Relaxed structures: P3m1 CuScS2(11-20) on P4/nmm SrTiN2(001)

2 cells of CuScS2(11-20) on 5 of SrTiN2(001), with [1-10-1] along [120]; the film is strained by +2.5% and −5.0% in the plane and +1.2% along its normal. The learned potential PET-MAD placed the film on the substrate, for up to three pairs of terminations. DFT then relaxed up to 6 Å on each side of the interface, with the rest of the substrate held and the rest of the film rigid, and the same atoms of each slab alone.

The interface (24 Cu, 60 N, 48 S, 24 Sc, 30 Sr and 30 Ti atoms), relaxed in r2SCAN+rVV10:
216
Lattice="3.877 7.7541 0 -7.7541 3.877 0 0 0 57.6" pbc="T T F"
Sr -3.87 1.942 6.809
Sr 0.007 1.942 6.809
Sr -3.87 5.819 6.809
Sr 0.007 5.819 6.809
Sr -3.87 9.696 6.809
N -5.812 3.877 6.966
N -1.935 3.877 6.966
N -5.812 7.754 6.966
N -1.935 7.754 6.966
N 1.942 7.754 6.966
Ti -5.814 3.88 8.781
Ti -1.937 3.88 8.781
Ti 1.94 3.88 8.781
Ti -1.937 7.757 8.781
Ti 1.941 7.757 8.781
N -0.002 0.002 9.441
N -1.942 1.941 9.443
N -3.879 3.879 9.441
N -0.002 3.879 9.441
N -5.819 5.818 9.443
N -1.942 5.818 9.443
N 1.935 5.818 9.443
N -3.879 7.756 9.441
N -0.002 7.756 9.441
N -1.942 9.695 9.443
Ti -3.877 1.94 10.099
Ti 0 1.94 10.099
Ti -3.877 5.817 10.099
Ti 0 5.817 10.099
Ti -3.877 9.694 10.099
N -3.877 1.939 11.927
N 0 1.938 11.927
N -3.877 5.816 11.927
N 0 5.816 11.927
N -3.877 9.693 11.927
Sr -5.816 3.877 12.034
Sr -1.939 3.877 12.034
Sr 1.939 3.877 12.034
Sr -1.939 7.754 12.034
Sr 1.938 7.754 12.034
Sr -3.877 1.939 14.524
Sr 0 1.938 14.524
Sr -3.877 5.816 14.524
Sr 0 5.816 14.524
Sr -3.877 9.693 14.524
N -5.816 3.877 14.63
N -1.939 3.877 14.63
N 1.939 3.877 14.63
N -1.939 7.754 14.63
N 1.938 7.754 14.63
Ti -5.816 3.877 16.458
Ti -1.939 3.877 16.458
Ti 1.939 3.877 16.458
Ti -1.939 7.754 16.458
Ti 1.938 7.754 16.458
N 0 0 17.125
N -1.939 1.938 17.125
N -3.877 3.877 17.125
N 0 3.877 17.125
N -5.816 5.816 17.125
N -1.939 5.816 17.125
N 1.939 5.816 17.125
N -3.877 7.754 17.125
N 0 7.754 17.125
N -1.939 9.693 17.125
Ti -3.877 1.939 17.791
Ti 0 1.938 17.791
Ti -3.877 5.816 17.791
Ti 0 5.816 17.791
Ti -3.877 9.693 17.791
N -3.877 1.939 19.619
N 0 1.938 19.619
N -3.877 5.816 19.619
N 0 5.816 19.619
N -3.877 9.693 19.619
Sr -5.816 3.877 19.726
Sr -1.939 3.877 19.726
Sr 1.939 3.877 19.726
Sr -1.939 7.754 19.726
Sr 1.938 7.754 19.726
Sr -3.877 1.939 22.216
Sr 0 1.938 22.216
Sr -3.877 5.816 22.216
Sr 0 5.816 22.216
Sr -3.877 9.693 22.216
N -5.816 3.877 22.322
N -1.939 3.877 22.322
N 1.939 3.877 22.322
N -1.939 7.754 22.322
N 1.938 7.754 22.322
Ti -5.8 3.873 24.137
Ti -1.944 3.886 24.148
Ti 1.943 3.891 24.14
Ti -1.927 7.742 24.15
Ti 1.922 7.762 24.153
N 3.864 7.749 24.644
N -5.799 5.821 24.653
N -3.852 7.767 24.723
N -1.998 1.945 24.833
N -0.014 3.912 24.796
N 1.899 5.837 24.846
N -1.867 9.673 24.787
N -3.863 3.856 24.873
N -1.911 5.816 24.883
N -0.005 7.754 25.044
Ti 0.032 1.928 25.352
Ti -3.842 9.714 25.396
Ti -3.929 5.821 25.462
Ti -3.899 1.973 25.595
Ti 0.022 5.8 25.565
N 0.017 1.853 27.093
N -4.014 5.926 27.232
N -3.77 9.724 27.15
Sr -1.851 3.783 27.281
Sr -2.054 7.784 27.266
Sr 2.104 7.704 27.386
N -0.009 5.726 27.513
N -3.851 2.022 27.59
Sr -5.638 7.797 27.766
Sr -5.99 4.172 27.934
Sc -0.175 5.759 29.602
Sc -3.878 2.148 29.698
S 2.486 6.282 29.95
S 0.24 2.453 29.951
S -2.528 4.394 29.965
S -1.585 7.9 30.031
Cu -1.01 0.682 30.391
Cu -3.124 6.388 30.614
S -5.584 3.318 31.354
Sc -3.501 9.249 31.634
Cu -6.409 5.418 31.698
S -4.766 7.085 31.841
S 1.156 9.018 31.849
Sc -1.199 3.319 31.894
S 0.127 5.389 32.077
Cu -0.54 7.497 32.053
Sc -4.286 2.48 33.62
Cu -3.507 6.51 33.646
S 0.212 2.172 33.707
S -2.729 4.394 33.71
S 3.14 6.35 33.656
S -1.853 8.133 33.732
Cu 2.34 8.444 33.734
Sc 1.63 4.333 33.762
S -5.614 3.45 35.581
Sc -1.32 3.415 35.583
S 0.201 5.388 35.581
Cu -6.391 5.562 35.584
S -4.685 7.088 35.583
Cu -0.576 7.501 35.584
S 1.13 9.026 35.583
Sc -3.258 9.23 35.583
S 0.161 2.242 37.468
Sc -4.228 2.445 37.468
S -2.707 4.419 37.466
Sc 1.588 4.384 37.468
S 3.109 6.357 37.466
Cu -3.483 6.531 37.469
S -1.778 8.057 37.468
Cu 2.332 8.47 37.469
S -5.614 3.45 39.351
Sc -1.32 3.415 39.353
S 0.201 5.388 39.351
Cu -6.391 5.562 39.354
S -4.685 7.088 39.353
Cu -0.576 7.501 39.354
S 1.13 9.026 39.353
Sc -3.258 9.23 39.353
S 0.161 2.242 41.238
Sc -4.228 2.445 41.238
S -2.707 4.419 41.236
Sc 1.588 4.384 41.238
S 3.109 6.357 41.236
Cu -3.483 6.531 41.239
S -1.778 8.057 41.238
Cu 2.332 8.47 41.239
S -5.614 3.45 43.121
Sc -1.32 3.415 43.123
S 0.201 5.388 43.121
Cu -6.391 5.562 43.124
S -4.685 7.088 43.123
Cu -0.576 7.501 43.124
S 1.13 9.026 43.123
Sc -3.258 9.23 43.123
S 0.161 2.242 45.009
Sc -4.228 2.445 45.008
S -2.707 4.419 45.006
Sc 1.588 4.384 45.008
S 3.109 6.357 45.006
Cu -3.483 6.531 45.009
S -1.778 8.057 45.009
Cu 2.332 8.47 45.009
Sc -1.32 3.411 46.83
Sc -3.258 9.226 46.83
S -5.591 3.426 46.898
S 0.225 5.365 46.898
Cu -6.369 5.53 46.867
S -4.698 7.104 46.885
Cu -0.553 7.468 46.867
S 1.117 9.042 46.885
S -2.751 4.457 48.685
S 3.065 6.396 48.685
S 0.172 2.214 48.764
S -1.767 8.03 48.764
Sc -4.259 2.461 48.936
Sc 1.557 4.4 48.936
Cu -3.571 6.559 48.866
Cu 2.245 8.498 48.866
Cu -5.84 5.435 50.086
Cu -0.024 7.374 50.086
Sc -1.336 3.412 50.352
Sc -3.275 9.228 50.352
S -2.732 1.416 50.75
S -5.704 3.353 50.797
S 0.112 5.291 50.797
S -4.671 7.232 50.75

The strained slab of P3m1 CuScS2(11-20) alone (24 Cu, 48 S and 24 Sc atoms), relaxed in r2SCAN+rVV10:
96
Lattice="3.877 7.7541 0 -7.7541 3.877 0 0 0 34.56" pbc="T T F"
S 0.19 2.413 6.823
S -2.784 4.355 6.805
S 3.031 6.293 6.803
S -1.748 8.228 6.823
Sc -4.216 2.448 7.224
Sc 1.599 4.386 7.224
Cu -0.965 0.633 7.485
Cu -2.902 6.449 7.486
Sc -1.334 3.454 8.667
Cu -6.457 5.612 8.695
Cu -0.642 7.551 8.697
Sc -3.272 9.27 8.665
S -4.654 7.084 8.817
S 1.162 9.021 8.817
S -5.628 3.513 8.878
S 0.187 5.452 8.878
S 0.172 2.282 10.684
S -2.668 4.43 10.681
S 3.148 6.369 10.681
Cu -3.445 6.534 10.716
S -1.767 8.097 10.685
Cu 2.371 8.473 10.717
Sc -4.202 2.463 10.753
Sc 1.614 4.403 10.752
Sc -1.303 3.442 12.569
S -5.597 3.477 12.567
S 0.218 5.416 12.567
Cu -6.374 5.59 12.569
S -4.668 7.116 12.569
Cu -0.558 7.529 12.569
S 1.147 9.054 12.569
Sc -3.241 9.258 12.569
S 0.178 2.269 14.454
Sc -4.21 2.473 14.454
S -2.69 4.447 14.452
Sc 1.605 4.412 14.454
S 3.126 6.385 14.452
Cu -3.466 6.559 14.455
S -1.76 8.085 14.454
Cu 2.35 8.498 14.455
Sc -1.303 3.442 16.339
S -5.597 3.477 16.337
S 0.218 5.416 16.337
Cu -6.374 5.59 16.34
S -4.668 7.116 16.339
Cu -0.558 7.529 16.34
S 1.147 9.054 16.339
Sc -3.241 9.258 16.339
S 0.178 2.269 18.224
Sc -4.21 2.473 18.224
S -2.69 4.447 18.222
Sc 1.605 4.412 18.224
S 3.126 6.385 18.222
Cu -3.466 6.559 18.225
S -1.76 8.085 18.224
Cu 2.35 8.498 18.225
Sc -1.303 3.442 20.109
S -5.597 3.477 20.107
S 0.218 5.416 20.107
Cu -6.374 5.59 20.11
S -4.668 7.116 20.109
Cu -0.558 7.529 20.11
S 1.147 9.054 20.109
Sc -3.241 9.258 20.109
S 0.178 2.269 21.994
Sc -4.21 2.473 21.994
S -2.69 4.447 21.992
Sc 1.605 4.412 21.994
S 3.126 6.385 21.992
Cu -3.466 6.559 21.995
S -1.76 8.085 21.994
Cu 2.35 8.498 21.995
Sc -1.302 3.438 23.815
Sc -3.241 9.254 23.815
S -5.574 3.454 23.884
S 0.242 5.393 23.884
Cu -6.352 5.558 23.853
S -4.681 7.131 23.871
Cu -0.536 7.496 23.853
S 1.135 9.07 23.871
S 0.189 2.242 25.75
S -2.734 4.485 25.671
S 3.082 6.424 25.671
S -1.75 8.057 25.75
Sc -4.242 2.489 25.922
Sc 1.574 4.428 25.922
Cu -3.553 6.587 25.852
Cu 2.262 8.526 25.852
Cu -5.823 5.463 27.072
Cu -0.007 7.402 27.072
Sc -1.319 3.44 27.338
Sc -3.258 9.256 27.338
S -2.715 1.444 27.736
S -4.654 7.26 27.736
S -5.687 3.381 27.783
S 0.129 5.319 27.783
